Relaxed surfaces of MoO3 (I23)

Miller indices refer to the conventional cell with roughly a = 7.5 Å. A slab's termination, or an adsorbate's site, needn't be the most stable one. Unless it was free, the lattice is the bulk crystal's, which may come from another functional.

A (100) slab (12 Mo and 36 O atoms), relaxed in r2SCAN:
48
Lattice="7.5372 0 0 0 7.5372 0 0 0 25.9319" pbc="T T F"
O 5.718 1.915 6.925
O 1.819 5.623 6.925
Mo 5.82 1.73 8.578
Mo 1.717 5.807 8.578
O 1.871 0.063 8.781
O 5.667 7.475 8.781
O 0.075 1.865 8.86
O 3.756 1.878 8.882
O 3.782 5.659 8.882
O 7.463 5.672 8.86
O 1.872 3.766 8.998
O 5.666 3.771 8.998
Mo 2.03 2.014 9.319
Mo 5.507 5.523 9.319
O 5.6 1.827 10.947
O 1.937 5.711 10.947
O 1.98 1.85 11.017
O 5.558 5.687 11.017
Mo 5.51 2.051 12.647
Mo 2.027 5.486 12.647
O 1.673 3.76 12.861
O 5.864 3.777 12.861
O 7.533 1.664 12.954
O 3.764 2.104 12.978
O 3.773 5.433 12.978
O 0.005 5.873 12.954
O 5.442 0.009 13.071
O 2.096 7.529 13.071
Mo 1.742 1.718 13.285
Mo 5.795 5.819 13.285
O 5.748 1.919 14.915
O 1.789 5.618 14.915
O 1.831 1.942 14.985
O 5.706 5.595 14.985
Mo 5.799 1.755 16.613
Mo 1.738 5.783 16.613
O 5.64 0.003 16.934
O 1.897 7.534 16.934
O 3.843 1.903 17.072
O 7.524 1.891 17.05
O 0.013 5.647 17.05
O 3.694 5.634 17.072
O 5.639 3.706 17.151
O 1.898 3.831 17.151
Mo 2.052 2.038 17.354
Mo 5.486 5.499 17.354
O 1.949 1.854 19.007
O 5.588 5.683 19.007

A (100) slab (12 Mo and 36 O atoms), relaxed in r2SCAN with the first 16 atoms held:
48
Lattice="7.5372 0 0 0 7.5372 0 0 0 24.3216" pbc="T T F"
O 7.514 1.587 11.127
Mo 5.441 2.096 11.144
O 1.656 3.746 11.059
O 5.881 3.792 11.059
Mo 2.096 5.441 11.144
O 0.023 5.95 11.127
Mo 1.673 1.673 11.567
O 3.746 2.181 11.584
O 3.792 5.356 11.584
Mo 5.865 5.865 11.567
O 5.424 0.023 11.653
O 2.113 7.514 11.653
O 5.95 2.113 13.217
O 1.587 5.424 13.217
O 1.587 2.113 13.263
O 5.95 5.424 13.263
O 5.649 0.052 7.04
O 1.888 7.485 7.04
O 3.702 1.946 7.133
O 3.835 5.591 7.133
O 1.817 3.755 7.193
O 5.721 3.782 7.193
O 0.008 1.855 7.548
Mo 5.546 2.009 7.506
Mo 1.991 5.528 7.506
O 7.529 5.682 7.548
Mo 1.841 1.691 7.639
Mo 5.697 5.846 7.639
O 2.082 1.597 9.341
O 5.342 1.801 9.283
O 2.196 5.736 9.283
O 5.455 5.94 9.341
Mo 5.926 1.783 14.946
O 3.797 2.16 14.873
O 3.74 5.377 14.873
Mo 1.611 5.755 14.946
O 5.316 0.072 15.104
O 2.221 7.466 15.104
O 0.079 1.467 15.31
O 7.458 6.07 15.31
Mo 2.168 1.829 15.432
O 1.482 3.735 15.397
O 6.055 3.803 15.397
Mo 5.369 5.708 15.432
O 5.682 2.935 16.499
O 1.855 4.602 16.499
O 2.307 1.821 17.094
O 5.23 5.716 17.094
